Relaxed structures: amorphous SiO2/HfO2 with an oxide layer of 75% Li and 25% Bi

Each slab has the added oxide between SiO2 below and HfO2 above. Learned potentials melted, quenched and relaxed it. DFT then relaxed only its middle, for up to 12 steps.

A slab (Bi2Hf24Li6O102Si24), relaxed in r2SCAN:
158
Lattice="10.5 0 0 0 10.5 0 0 0 28" pbc="T T F"
O 5.676 0.878 5.104
O 5.989 3.707 5.236
O 4.788 8.552 5.319
O 7.83 5.786 5.511
O 5.156 6.067 5.866
Si 5.198 10.013 5.923
Si 5.959 2.256 5.986
Si 6.423 5.077 6.012
O -0.001 6.681 5.958
O 2.629 6.923 5.998
Si 4.192 7.309 6.226
O 2.158 2.069 6.38
O 1.403 4.589 6.375
Si 8.938 6.659 6.366
O 8.448 8.192 6.359
O 8.978 0.225 6.594
O 7.445 2.252 6.609
O 3.774 10.405 6.592
Si 1.363 6.176 6.698
O 10.113 2.678 6.901
O 6.44 9.789 6.944
O 4.737 2.256 7.086
Si 1.163 3.161 7.062
Si 3.377 1.341 7.176
Si 8.837 1.728 7.206
Si 8.029 9.513 7.152
O 6.666 4.734 7.606
O 4.245 7.67 7.823
O 8.926 6.031 7.876
O 1.363 6.406 8.326
O 6.693 7.176 8.447
O 1.645 3.34 8.617
Si 7.486 5.762 8.56
O 2.813 1.052 8.673
O 8.643 1.626 8.814
O 8.263 9.516 8.762
Si 5.213 7.354 9.064
O 0.806 8.942 9.554
Si 8.27 0.295 9.718
Si 2.073 2.108 9.65
Si 1.182 7.342 9.704
O 5.177 8.78 9.801
O 4.832 6.099 10.047
O 0.847 1.18 10.097
O 7.623 5.215 10.051
O 6.801 0.37 10.423
Li 5.887 4.457 10.418
O 2.59 7.232 10.46
Si 0.473 10.194 10.593
Li 9.39 4.654 10.66
O 0.101 6.736 10.8
O 9.375 10.442 10.818
O 2.874 2.615 10.934
Si 6.081 9.448 10.968
Si 3.696 6.399 11.263
Li 7.676 6.699 11.337
O 7.162 8.421 11.483
O 5.277 3.302 11.787
O 3.248 4.978 11.833
O 1.105 9.861 12.04
Si 3.694 3.424 12.109
O 9.424 3.485 12.142
O 4.999 9.91 12.093
O 4.39 7.32 12.339
Bi 7.209 2.275 12.407
Si 10.365 6.986 12.459
O 9.053 5.992 12.607
O 9.651 8.425 12.809
Si 4.618 8.728 13.161
Si 9.019 4.484 13.309
Li 7.672 8.622 13.273
Si 0.098 9.685 13.331
O 1.143 6.79 13.381
O 3.283 3.018 13.614
O 9.813 0.531 13.713
O 7.469 4.039 13.755
O 6.876 1.003 13.948
O 3.328 9.048 14.035
O 5.935 8.464 14.061
O 9.636 4.632 14.78
O 0.73 9.257 14.755
O 1.953 1.245 15.09
Si 3.172 2.323 15.113
Hf 2.134 7.633 15.124
O 3.86 6.667 15.299
O 7.102 6.34 15.413
O 4.551 1.589 15.546
Li 3.302 10.299 15.471
Hf 0.012 0.774 15.634
Li 0.746 4.39 15.73
Hf 5.55 7.472 15.808
Hf 6.596 0.772 15.861
Hf 7.791 4.606 15.855
O 8.517 0.032 16.304
O 2.694 3.417 16.275
O 1.051 6.407 16.45
O 5.733 9.492 16.442
O 10.258 2.575 16.502
O 7.213 2.692 16.484
O 2.662 8.852 16.685
O 9.088 7.903 17.215
O 6.157 4.796 17.361
O 0.478 10.407 17.399
O 9.062 5.032 17.497
Hf 10.318 6.7 17.88
O 5.666 7.433 17.877
O 5.936 0.955 17.992
O 2.76 1.022 18.149
Hf 2.458 2.873 18.192
Hf 5.981 2.913 18.222
Hf 9.214 9.799 18.194
Hf 9.395 2.938 18.266
Hf 2.17 9.636 18.383
Hf 5.741 9.501 18.502
O 8.783 1.172 18.607
Bi 6.907 6.098 18.852
O 0.691 3.383 19.035
O 4.171 3.403 19.01
O 0.524 8.418 19.018
O 7.55 8.918 19.124
O 3.964 8.985 19.148
O 7.577 3.513 19.167
O 2.34 4.879 20.745
O 5.837 4.882 20.745
O 9.331 4.883 20.746
O 2.338 10.129 20.746
O 5.838 10.133 20.747
O 9.331 10.134 20.747
O 2.343 2.353 20.937
O 5.843 2.356 20.943
O 9.342 2.357 20.943
O 2.344 7.604 20.938
O 5.844 7.606 20.943
O 9.342 7.608 20.943
Hf 0.593 3.47 21.229
Hf 4.093 3.471 21.23
Hf 7.591 3.473 21.232
Hf 0.593 8.72 21.23
Hf 4.094 8.72 21.231
Hf 7.592 8.723 21.234
Hf 2.343 0.884 22.329
Hf 5.843 0.885 22.332
Hf 9.342 0.887 22.332
Hf 2.343 6.133 22.328
Hf 5.843 6.133 22.331
Hf 9.342 6.136 22.331
O 0.59 4.841 22.698
O 4.093 4.839 22.701
O 7.588 4.843 22.704
O 0.59 10.091 22.699
O 4.093 10.09 22.702
O 7.588 10.094 22.707
O 0.595 2.032 22.756
O 4.091 2.032 22.757
O 7.594 2.035 22.758
O 0.595 7.281 22.755
O 4.092 7.282 22.757
O 7.594 7.285 22.759

A slab (Bi2Hf24Li6O102Si24), relaxed in r2SCAN:
158
Lattice="10.5 0 0 0 10.5 0 0 0 28" pbc="T T F"
O 1.223 1.496 5.286
O 0.797 4.043 5.279
O 8.543 4.627 5.255
O 10.306 6.548 5.277
O 5.775 4.204 5.516
O 3.434 2.932 5.57
O 0.224 9.252 5.615
Si 10.056 5 5.759
Si 1.808 2.898 5.895
Si 1.114 0.074 6.067
Si 7.151 4.893 6.079
O 6.842 6.506 6.111
O 2.092 7.518 6.107
O 2.669 10.062 6.121
Si 0.482 7.724 6.159
O 4.549 8.046 6.417
Si 4.738 3.371 6.473
Si 3.081 8.616 6.755
Si 5.918 7.465 7.048
O 5.706 2.26 7.243
O 0.391 0.531 7.436
O 10.038 4.964 7.391
O 1.788 3.089 7.533
O 7.397 4.171 7.526
O 6.677 8.809 7.53
O 8.363 1.619 7.621
O 4.088 4.281 7.67
O 0.072 7.45 7.735
Si 7.131 2.637 8.01
Si 9.507 0.617 8.243
O 5.611 6.534 8.341
O 2.691 8.867 8.32
O 8.942 9.605 8.348
Si 2.647 4.184 8.405
O 1.87 5.605 8.395
Si 0.286 5.98 8.415
Si 7.537 9.067 8.876
O 6.983 2.816 9.605
O 6.808 10.299 9.679
O 9.871 1.07 9.794
Si 5.867 6.994 9.845
O 7.32 7.768 9.816
Si 3.287 8.921 9.844
O 2.765 3.61 9.931
O 10.205 5.933 9.885
O 4.112 10.378 9.91
O 4.52 7.857 10.13
Li 3.468 1.593 10.648
O 9.91 3.459 10.737
O 5.941 5.686 10.73
Si 5.559 10.404 10.715
O 2.341 8.815 11.094
O 5.502 1.465 11.215
Si 9.699 1.919 11.174
Si 6.784 2.469 11.16
Si 10.176 4.987 11.192
Si 2.533 4.006 11.525
O 8.155 1.803 11.721
O 1.211 4.893 11.801
O 5.579 9.42 11.937
O 3.84 4.764 12.022
Si 5.44 5.052 12.12
O 8.974 5.523 12.092
O 2.506 2.509 12.184
O 6.275 3.632 12.166
Li 3.892 8.55 12.346
Li 1.001 8.697 12.347
O 0.171 1.505 12.426
O 7.603 7.904 12.654
Si 8.839 6.954 12.979
O 10.307 7.54 12.98
O 5.668 6.037 13.32
Si 1.527 1.829 13.386
O 2.225 0.412 13.782
Hf 6.442 9.102 13.841
Li 5.566 2.401 13.894
O 6.409 0.684 14.032
O 4.222 9.186 14.109
O 8.585 6.28 14.493
O 1.391 2.8 14.621
Si 2.887 9.76 14.77
O 1.796 8.562 14.942
O 8.338 9.376 14.863
O 5.721 3.898 15.01
Bi 8.122 1.018 15.142
Bi 0.242 6.18 15.132
Hf 6.53 5.821 15.162
O 6.089 7.846 15.337
Li 4.223 7.369 15.931
O 3.048 10.098 16.392
O 3.591 2.108 16.529
O 0.057 4.569 16.47
O 3.233 4.561 16.585
O 7.733 5.067 16.596
O 10.286 7.513 16.708
O 10.324 2.165 16.836
O 7.133 2.522 16.849
Hf 1.694 3.169 16.792
Hf 5.046 3.469 16.84
O 5.342 5.928 16.821
O 10.384 10.068 16.78
O 7.159 10.388 16.769
Hf 8.683 8.871 16.926
Hf 1.481 8.74 17.017
Li 5.912 8.873 17.316
Hf 8.909 3.558 17.35
O 2.829 7.322 17.409
O 7.36 7.685 17.837
Hf 3.57 0.732 18.205
O 1.794 1.806 18.337
Hf 3.334 5.641 18.298
Hf 6.936 5.859 18.329
Hf 10.438 0.825 18.385
Hf 6.934 1.024 18.441
O 5.172 2.022 18.434
O 1.829 4.485 18.687
O 1.71 9.792 18.74
O 8.761 9.883 18.75
O 5.195 9.966 18.69
O 8.735 1.991 18.752
O 5.188 4.644 18.785
O 8.546 4.725 18.882
O 3.444 0.569 20.445
O 6.949 0.569 20.445
O 10.438 0.573 20.45
O 3.454 5.824 20.451
O 6.948 5.822 20.454
O 10.448 5.825 20.459
O 3.448 3.296 20.636
O 6.948 3.294 20.645
O 10.445 3.299 20.648
O 3.444 8.544 20.644
O 6.948 8.541 20.646
O 10.443 8.544 20.651
Hf 1.699 4.415 20.935
Hf 5.198 4.413 20.933
Hf 8.695 4.414 20.941
Hf 1.694 9.661 20.934
Hf 5.197 9.658 20.928
Hf 8.694 9.661 20.934
Hf 3.446 1.826 22.027
Hf 6.945 1.821 22.031
Hf 10.444 1.826 22.035
Hf 3.447 7.075 22.038
Hf 6.946 7.074 22.041
Hf 10.445 7.077 22.044
O 1.694 0.534 22.401
O 5.197 0.53 22.397
O 8.692 0.531 22.408
O 1.704 5.783 22.409
O 5.197 5.78 22.41
O 8.695 5.782 22.416
O 1.699 2.974 22.457
O 5.193 2.972 22.457
O 8.693 2.973 22.465
O 1.695 8.226 22.465
O 5.195 8.223 22.461
O 8.693 8.225 22.469

A slab (Bi2Hf24Li6O102Si24), relaxed in r2SCAN:
158
Lattice="10.5 0 0 0 10.5 0 0 0 28" pbc="T T F"
O 4.267 8.167 5.347
O 5.078 5.465 5.4
O 4.216 2.88 5.475
O 3.462 0.288 5.59
O 9.48 2.924 5.787
O 6.843 3.628 5.839
O 1.594 2.156 5.869
Si 5.203 6.975 6.026
O 1.657 8.867 5.986
Si 3.172 1.799 6.146
Si 5.261 3.991 6.1
O 6.788 7.422 6.128
Si 3.259 9.254 6.097
O 10.28 0.239 6.222
O 8.656 5.58 6.309
Si 0.085 1.847 6.418
Si 8.335 3.964 6.414
O 9.494 8.159 6.358
Si 0.212 9.227 6.709
Si 8.275 7.118 6.79
O 4.516 6.729 7.466
O 4.916 3.97 7.713
O 3.715 9.208 7.668
O 3.427 1.845 7.757
O 0.013 2.103 8.02
O 8.313 3.641 7.994
O 0.502 9.185 8.328
O 8.092 7.309 8.41
Si 3.869 7.798 8.465
Si 4.4 2.756 8.686
Si 9.313 2.744 8.888
O 2.362 7.375 8.893
O 6.917 9.809 8.889
O 5.733 1.923 9.081
O 8.319 1.533 9.434
Si 1.268 8.403 9.532
Si 7.606 8.423 9.495
Si 6.864 0.845 9.574
O 4.482 8.222 9.931
O 3.703 3.319 10.008
O 10 3.509 10.112
Li 3.743 10.205 10.328
O 6.759 7.432 10.446
O 1.938 9.607 10.413
O 0.292 7.532 10.486
O 8.712 9.001 10.496
O 6.282 0.578 11.043
O 2.812 1.146 11.227
Si 5.392 7.709 11.233
Si 3.063 2.721 11.38
O 0.336 1.394 11.486
Si 0.143 3.014 11.542
Si 9.817 8.387 11.498
O 1.704 3.575 11.638
Si 1.384 0.132 11.688
O 4.981 6.34 11.965
O 0.11 9.603 12.104
O 5.606 8.925 12.289
Si 6.217 10.454 12.543
O 4.088 3.069 12.617
O 9.719 3.422 12.741
O 9.293 7.489 12.75
O 2.825 7.79 12.787
Bi 3.288 5.751 13.036
O 2.071 10.332 13.203
O 7.573 0.157 13.298
O 4.986 0.701 13.316
Li 8.91 1.678 13.283
Li 9.151 4.963 13.579
Si 4.613 2.158 13.905
Si 2.257 8.836 13.866
Si 9.751 7.701 14.332
O 7.321 4.993 14.42
O 0.844 8.174 14.429
O 5.949 2.778 14.564
O 4.279 5.794 14.894
Bi 6.207 6.899 14.889
Li 2.461 0.573 14.999
Li 7.375 0.633 15.039
O 3.495 2.098 15.034
O 9.773 6.188 14.954
O 8.415 2.395 15.062
Si 7.256 3.541 15.126
O 8.852 8.769 15.125
O 3.235 9.141 15.094
Li 1.013 6.811 15.737
O 7.472 3.885 16.747
O 7.458 6.949 16.689
O 4.989 7.449 16.738
O 4.931 0.388 16.843
O 10.206 0.471 16.794
O 2.422 0.438 16.908
O 7.68 0.387 16.889
O 4.898 3.899 16.941
O 10.071 3.912 16.894
O 2.398 4.004 16.879
O 2.38 7.254 16.903
Hf 3.759 2.173 17.143
O 10.13 7.46 17.064
Hf 3.726 9.194 17.099
Hf 9.11 9.287 17.122
Hf 9.042 2.136 17.16
Hf 3.735 5.606 17.173
Hf 9.104 5.68 17.151
Hf 6.315 0.365 18.386
Hf 1.123 0.46 18.419
Hf 1.105 3.921 18.407
Hf 6.367 7.377 18.407
Hf 6.293 3.893 18.458
Hf 1.126 7.444 18.489
O 5.251 2.115 18.644
O 0.004 2.162 18.641
O 5.223 5.694 18.633
O 5.252 9.107 18.602
O 0.026 5.659 18.652
O 7.808 9.019 18.735
O 0.033 9.253 18.652
O 2.546 2.187 18.838
O 7.796 2.209 18.804
O 7.818 5.589 18.824
O 2.562 9.124 18.817
O 2.559 5.636 18.893
O 1.42 0.391 20.523
O 6.669 0.388 20.524
O 1.42 3.889 20.525
O 6.667 3.891 20.525
O 1.419 7.391 20.522
O 6.67 7.386 20.522
O 3.947 0.391 20.724
O 9.2 0.387 20.723
O 3.947 3.893 20.723
O 9.197 3.885 20.724
O 3.948 7.391 20.721
O 9.198 7.388 20.721
Hf 2.837 2.141 21.008
Hf 8.086 2.136 21.009
Hf 2.836 5.642 21.008
Hf 8.087 5.637 21.008
Hf 2.837 9.14 21.008
Hf 8.088 9.139 21.008
Hf 0.175 0.386 22.111
Hf 5.422 0.389 22.11
Hf 0.173 3.885 22.11
Hf 5.422 3.89 22.111
Hf 0.172 7.386 22.109
Hf 5.425 7.389 22.11
O 1.471 2.138 22.481
O 4.277 2.143 22.536
O 6.717 2.138 22.48
O 9.53 2.136 22.535
O 1.471 5.64 22.482
O 4.28 5.643 22.535
O 6.721 5.641 22.482
O 9.53 5.637 22.533
O 1.471 9.138 22.481
O 4.279 9.139 22.535
O 6.72 9.141 22.48
O 9.53 9.137 22.535

A slab (Bi2Hf24Li6O102Si24), relaxed in r2SCAN:
158
Lattice="10.5 0 0 0 10.5 0 0 0 28" pbc="T T F"
O 6.141 0.869 5.347
O 5.346 5.989 5.525
O 4.824 8.987 5.467
O 8.602 1.873 5.633
O 6.362 3.542 5.573
O 3.577 0.885 5.967
Si 7.016 2.098 5.973
Si 4.957 0.007 6.075
O 0.947 1.643 6.107
O 10.083 3.88 6.096
Si 5.143 7.518 6.135
O 1.465 5.712 6.201
O 9.335 6.486 6.157
Si 9.977 2.309 6.442
Si 5.979 4.816 6.503
O 6.708 7.78 6.615
Si 10.425 5.354 6.653
Si 2.174 0.802 6.787
O 1.809 9.721 6.759
Si 7.979 6.825 7.033
O 3.753 7.246 6.998
O 7.331 5.355 7.222
Si 2.366 6.455 7.352
O 6.782 2.084 7.586
O 5.356 10.391 7.672
O 5.014 4.557 7.784
O 1.222 7.476 7.897
O 9.706 1.882 7.989
Si 1.21 9.049 8.107
O 10.347 5.186 8.268
Si 6.513 0.741 8.443
O 2.41 1.189 8.384
O 8.545 7.534 8.353
O 10.334 9.829 8.382
O 2.702 5.34 8.479
O 7.905 10.429 8.462
Si 9.359 0.531 8.823
Li 2.238 2.921 9.121
Si 4.13 4.897 9.1
O 2.167 9.383 9.348
O 6.061 1.112 9.912
Si 10.132 5.062 9.877
O 4.78 6.094 9.982
Si 8.598 7.588 9.987
Si 2.106 0.402 10.053
O 3.866 3.606 10.065
O 1.309 1.914 10.327
O 9.36 0.985 10.366
O 9.81 3.578 10.392
O 8.935 6.037 10.402
O 1.028 5.51 10.583
O 7.227 8.117 10.649
O 9.774 8.507 10.636
O 3.57 0.59 10.687
Si 10.339 2.146 10.988
Si 5.082 0.728 11.128
O 1.169 10.273 11.355
Si 4.687 6.112 11.622
Si 4.216 3.397 11.702
Si 0.324 9.007 11.782
O 5.597 9.889 11.826
O 5.111 2.08 12.029
Si 1.542 6.109 11.985
O 3.142 6.091 12.047
O 5.23 4.646 12.081
O 1.28 7.719 12.111
Si 6.506 8.564 12.062
O 5.468 7.307 12.331
O 10.245 2.055 12.566
O 2.911 3.41 12.617
O 0.652 5.605 13.238
O 7.437 8.783 13.31
O 10.218 9.126 13.301
Li 8.411 5.243 13.607
Li 8.693 10.224 13.684
O 7.912 3.677 14.261
Hf 0.325 7.411 14.303
Bi 0.163 2.952 14.409
Bi 3.86 3.129 14.674
O 9.066 6.551 14.797
O 8.907 1.355 14.915
O 6.093 1.592 14.909
Li 7.565 7.819 14.858
O 2.106 1.929 14.951
Si 7.54 2.333 14.994
O 2.153 7.237 14.97
Li 3.577 8.477 15.27
O 3.395 4.667 16.221
O 0.157 7.828 16.46
O 3.904 10.224 16.471
O 0.459 5.232 16.64
O 0.266 2.449 16.732
O 7.542 2.519 16.669
O 7.402 7.433 16.721
O 0.42 10.446 16.673
O 7.433 10.352 16.727
O 3.993 2.226 16.785
Hf 2.29 6.287 16.812
O 4.017 7.437 16.774
Hf 5.623 0.892 16.935
Hf 9.198 6.439 16.883
Hf 2.157 1.024 16.961
Hf 9.185 0.974 17.111
Li 5.661 6.517 17.266
O 5.67 4.732 17.959
O 8.925 4.788 18.056
Hf 3.889 3.729 18.164
Hf 0.402 3.809 18.189
Hf 3.951 8.824 18.207
Hf 7.354 8.836 18.212
Hf 0.436 8.96 18.191
Hf 7.286 3.647 18.323
O 2.213 10.041 18.395
O 5.615 10.02 18.405
O 2.219 4.838 18.46
O 2.062 7.51 18.548
O 9.175 10 18.5
O 5.723 2.2 18.642
O 2.113 2.297 18.58
O 9.234 7.494 18.65
O 9.131 2.281 18.712
O 5.687 7.586 18.773
O 0.406 3.421 20.33
O 3.9 3.423 20.328
O 7.408 3.42 20.326
O 0.405 8.67 20.325
O 3.9 8.673 20.324
O 7.408 8.671 20.322
O 0.409 0.894 20.519
O 3.908 0.898 20.518
O 7.409 0.896 20.52
O 0.411 6.143 20.52
O 3.908 6.147 20.519
O 7.41 6.145 20.514
Hf 2.158 2.015 20.812
Hf 5.659 2.013 20.811
Hf 9.16 2.012 20.812
Hf 2.158 7.264 20.811
Hf 5.66 7.262 20.806
Hf 9.161 7.262 20.807
Hf 0.409 4.677 21.913
Hf 3.908 4.68 21.911
Hf 7.41 4.679 21.907
Hf 0.408 9.926 21.909
Hf 3.908 9.929 21.909
Hf 7.409 9.925 21.907
O 2.159 0.579 22.338
O 5.658 0.577 22.337
O 9.159 0.575 22.339
O 2.157 3.387 22.284
O 5.658 3.388 22.279
O 9.159 3.385 22.282
O 2.161 5.83 22.341
O 5.662 5.828 22.334
O 9.158 5.828 22.336
O 2.156 8.637 22.28
O 5.659 8.636 22.274
O 9.158 8.634 22.277

A slab (Bi2Hf24Li6O102Si24), relaxed in r2SCAN:
158
Lattice="10.5 0 0 0 10.5 0 0 0 28" pbc="T T F"
O 1.266 4.502 5.216
O 0.423 7.21 5.325
O 9.204 5.132 5.393
O 2.024 1.841 5.542
O 6.231 4.824 5.581
O 1.295 9.807 5.61
O 7.524 7.031 5.65
O 6.347 9.361 5.731
Si 0.225 5.643 5.781
O 9.134 9.117 5.765
O 3.734 3.728 5.926
Si 2.143 3.384 6.045
Si 7.704 5.474 5.988
Si 0.193 8.676 6.05
O 3.873 10.435 6.134
Si 7.675 8.526 6.212
Si 2.305 0.413 6.276
Si 4.957 4.532 6.61
Si 5.14 9.681 6.807
O 4.251 5.845 7.248
O 0.579 5.734 7.375
O 7.866 5.01 7.536
O 4.654 8.32 7.546
O 1.551 3.405 7.587
O 0.396 8.59 7.641
O 5.615 3.677 7.827
O 7.579 8.41 7.837
O 2.048 0.667 7.859
O 5.914 10.472 8.008
O 7.849 2.363 8.276
Si 4.088 7.032 8.336
Si 7.139 3.821 8.356
Si 1.022 4.642 8.499
O 2.556 7.418 8.686
Si 7.001 9.549 8.832
Si 1.189 8.236 8.99
O 10.372 1.206 9.061
O 10.157 4.137 9.195
Si 1.43 0.712 9.354
Si 8.823 1.548 9.355
O 8.082 0.1 9.474
O 2.105 4.955 9.651
O 4.819 6.724 9.732
O 1.414 9.587 9.827
O 6.931 4.271 9.886
O 0.318 7.229 9.955
O 6.36 8.831 10.129
O 2.334 1.359 10.452
O 8.913 2.508 10.739
Si 9.881 3.825 10.757
Li 2.868 7.119 10.828
Si 5.329 7.831 10.905
Bi 5.309 3.264 11.117
Li 7.362 5.466 11.228
Si 2.045 4.598 11.273
O 9.426 5.316 11.345
O 3.975 8.491 11.426
Li 2.869 10.199 11.381
O 0.812 3.557 11.498
Si 10.464 6.663 11.472
O 3.566 4.411 11.699
O 1.495 6.055 11.912
O 6.185 6.946 11.957
O 6.27 4.42 12.459
O 9.884 7.719 12.458
Li 8.138 7.915 12.921
O 4.313 1.951 13.096
O 2.588 10.39 13.631
Hf 5.881 5.923 13.794
O 2.258 3.603 13.932
Li 2.586 7.295 14.014
Si 3.916 0.66 14.131
Si 3.801 3.111 14.241
O 6.83 8 14.216
O 5.04 10.065 14.424
O 10.205 4.282 14.511
O 7.759 5.601 14.476
O 4.755 4.299 14.611
O 4.279 6.924 14.723
Bi 0.76 9.971 14.734
Si 0.975 3.314 14.877
O 0.492 1.784 14.993
Si 6.396 9.328 14.993
Si 8.676 4.451 15.137
O 7.521 10.467 15.148
O 7.842 3.08 15.241
O 3.678 1.818 15.321
O 1.397 7.955 15.391
O 1.515 3.514 16.422
Hf 7.753 1.491 16.529
O 6.057 8.596 16.49
O 1.883 0.088 16.562
O 9.092 5.307 16.581
O 9.571 0.231 16.735
Hf 4.115 6.871 16.688
O 9.236 7.981 16.731
O 5.854 5.804 16.782
O 2.339 5.951 16.813
Hf 0.493 6.944 16.878
O 5.86 0.884 16.973
O 9.39 2.644 17.133
Hf 7.523 7.018 17.128
Hf 0.594 1.706 17.208
Li 4.209 1.671 17.178
O 3.909 8.521 17.811
O 4.017 3.345 17.972
O 7.269 3.237 18.086
Hf 2.289 4.413 18.228
O 0.756 8.378 18.222
Hf 5.812 9.879 18.21
Hf 5.691 4.382 18.307
Hf 9.302 9.504 18.279
Hf 2.361 9.686 18.305
Hf 9.253 4.175 18.36
O 7.478 8.422 18.531
O 7.704 0.417 18.642
O 0.407 5.678 18.599
O 0.725 3.131 18.729
O 7.638 5.737 18.735
O 4.052 5.794 18.738
O 0.578 0.396 18.818
O 3.998 0.41 18.77
O 2.311 4.571 20.389
O 5.814 4.562 20.392
O 9.311 4.566 20.389
O 2.306 9.816 20.388
O 5.812 9.813 20.394
O 9.303 9.816 20.392
O 2.311 1.841 20.59
O 5.812 1.837 20.597
O 9.309 1.841 20.592
O 2.309 7.093 20.574
O 5.808 7.087 20.582
O 9.306 7.09 20.578
Hf 0.558 0.727 20.878
Hf 4.059 0.727 20.884
Hf 7.56 0.724 20.885
Hf 0.558 5.976 20.866
Hf 4.057 5.974 20.872
Hf 7.558 5.971 20.872
Hf 2.311 3.312 21.974
Hf 5.813 3.309 21.979
Hf 9.313 3.312 21.976
Hf 2.307 8.557 21.968
Hf 5.809 8.554 21.972
Hf 9.307 8.555 21.971
O 0.56 4.601 22.34
O 4.058 4.6 22.344
O 7.563 4.599 22.347
O 0.554 9.846 22.343
O 4.054 9.845 22.346
O 0.562 2.16 22.405
O 4.061 2.16 22.411
O 7.562 2.158 22.413
O 0.559 7.405 22.394
O 4.056 7.405 22.398
O 7.558 7.403 22.399
O 7.557 9.843 22.352

A slab (Bi2Hf24Li6O102Si24), relaxed in r2SCAN:
158
Lattice="10.5 0 0 0 10.5 0 0 0 28" pbc="T T F"
O 4.432 2.27 5.19
O 1.666 3.479 5.307
O 6.175 0.134 5.476
O 9.395 3.806 5.535
O 7.003 2.709 5.608
Si 5.783 1.675 5.918
Si 3.135 2.977 5.923
O 8.606 9.774 5.859
O 6.801 7.912 6.132
O 7.207 5.324 6.15
O 0.163 8.031 6.182
Si 0.353 3.848 6.259
Si 7.929 3.869 6.261
Si 7.053 9.508 6.302
O 0.58 0.2 6.416
O 3.737 4.37 6.489
O 2.503 6.864 6.635
Si 10.016 9.482 6.599
O 2.725 1.775 6.929
O 0.433 5.36 6.875
Si 6.63 6.561 7.037
Si 0.928 6.899 7.088
Si 3.577 5.791 7.234
O 5.041 6.431 7.326
Si 1.262 1.297 7.419
O 0.365 2.667 7.405
O 5.627 1.62 7.552
O 8.175 3.65 7.848
O 6.676 9.743 7.875
O 9.646 9.429 8.167
O 7.392 6.573 8.482
Si 6.426 0.661 8.61
O 0.65 7.372 8.644
O 2.892 5.455 8.666
O 1.536 0.612 8.847
O 7.923 1.244 8.872
Si 8.125 2.83 9.239
Si 10.205 8.485 9.352
O 3.004 3.16 9.999
Si 7.845 6.757 10.016
O 5.743 0.425 10.078
Si 3.243 4.719 10.058
O 8.894 7.974 10.127
Li 1.081 2.804 10.19
O 6.845 3.225 10.17
O 9.452 3.174 10.17
Si 1.338 0.185 10.406
O 4.691 5.408 10.384
Li 3.963 1.714 10.512
O 8.744 5.54 10.518
O 0.594 9.242 10.458
O 4.326 8.111 10.669
O 2.915 10.437 10.836
O 2.202 5.376 11.137
O 6.634 6.935 11.075
O 0.614 1.314 11.199
Si 5.027 6.725 11.219
Si 9.211 4.287 11.389
Si 6.339 0.105 11.637
Si 3.734 9.292 11.622
Si 6.664 3.092 11.833
O 7.484 9.534 11.866
O 6.874 1.503 12.193
O 0.016 4.642 12.261
O 5.313 3.593 12.391
O 8.058 3.786 12.39
O 4.964 10.071 12.366
Si 1.584 4.968 12.559
O 2.782 8.588 12.73
O 4.51 6.609 12.768
Li 10.369 1.132 12.859
O 2.265 3.648 13.179
Bi 8.546 8.424 13.298
O 1.913 6.234 13.543
Si 3.216 7.229 13.576
O 1.746 1.072 13.681
Li 4.332 3.596 13.849
O 9.68 10.096 13.978
Si 1.942 2.537 14.382
O 7.261 8.535 14.916
Li 5.376 8.822 14.933
Bi 1.247 9.916 14.872
O 3.667 7.725 15.009
O 3.378 2.557 15.146
O 0.535 2.9 15.066
Li 8.562 10.261 15.546
O 1.287 0.713 16.562
O 8.795 1.141 16.825
O 5.587 3.73 16.8
O 8.806 3.671 16.835
O 5.36 8.956 16.792
O 9.207 8.988 16.794
O 5.543 1.198 16.918
O 5.528 6.496 16.861
O 8.974 6.494 16.884
O 1.89 8.786 16.899
Hf 0.063 2.528 17.044
O 1.878 6.292 16.987
Hf 7.225 7.769 17.035
Hf 3.914 2.577 17.146
O 1.984 3.261 17.245
Hf 3.694 7.662 17.178
Hf 7.195 2.512 17.352
Hf 0.203 7.625 17.401
Hf 1.957 4.914 18.45
Hf 8.897 5.083 18.387
Hf 5.511 5.159 18.386
Hf 1.881 10.295 18.4
Hf 5.411 10.293 18.359
Hf 9.004 10.333 18.413
O 7.232 9.213 18.451
O 0.098 3.968 18.566
O 3.84 3.988 18.629
O 3.654 9.178 18.602
O 3.587 1.194 18.689
O 0.173 1.221 18.808
O 7.184 3.943 18.78
O 3.743 6.471 18.842
O 7.217 6.519 18.812
O 0.214 9.129 18.799
O 7.224 1.202 18.908
O 0.139 6.419 18.942
O 1.938 0.066 20.528
O 5.439 0.07 20.528
O 8.946 0.066 20.529
O 1.937 5.316 20.529
O 5.436 5.319 20.527
O 8.945 5.317 20.529
O 1.937 2.594 20.724
O 5.434 2.597 20.721
O 8.935 2.594 20.726
O 1.934 7.844 20.728
O 5.434 7.846 20.724
O 8.931 7.843 20.727
Hf 0.186 1.481 21.012
Hf 3.685 1.483 21.011
Hf 7.184 1.484 21.013
Hf 0.183 6.731 21.014
Hf 3.683 6.733 21.013
Hf 7.182 6.733 21.014
Hf 1.937 4.068 22.113
Hf 5.435 4.069 22.112
Hf 8.938 4.068 22.113
Hf 1.935 9.319 22.114
Hf 5.435 9.319 22.113
Hf 8.935 9.317 22.113
O 0.187 0.111 22.486
O 3.684 0.113 22.484
O 7.187 0.113 22.483
O 0.187 2.922 22.535
O 3.687 2.922 22.538
O 7.183 2.923 22.537
O 0.187 5.362 22.488
O 3.685 5.364 22.486
O 7.186 5.362 22.483
O 0.182 8.171 22.538
O 3.685 8.173 22.539
O 7.181 8.172 22.541
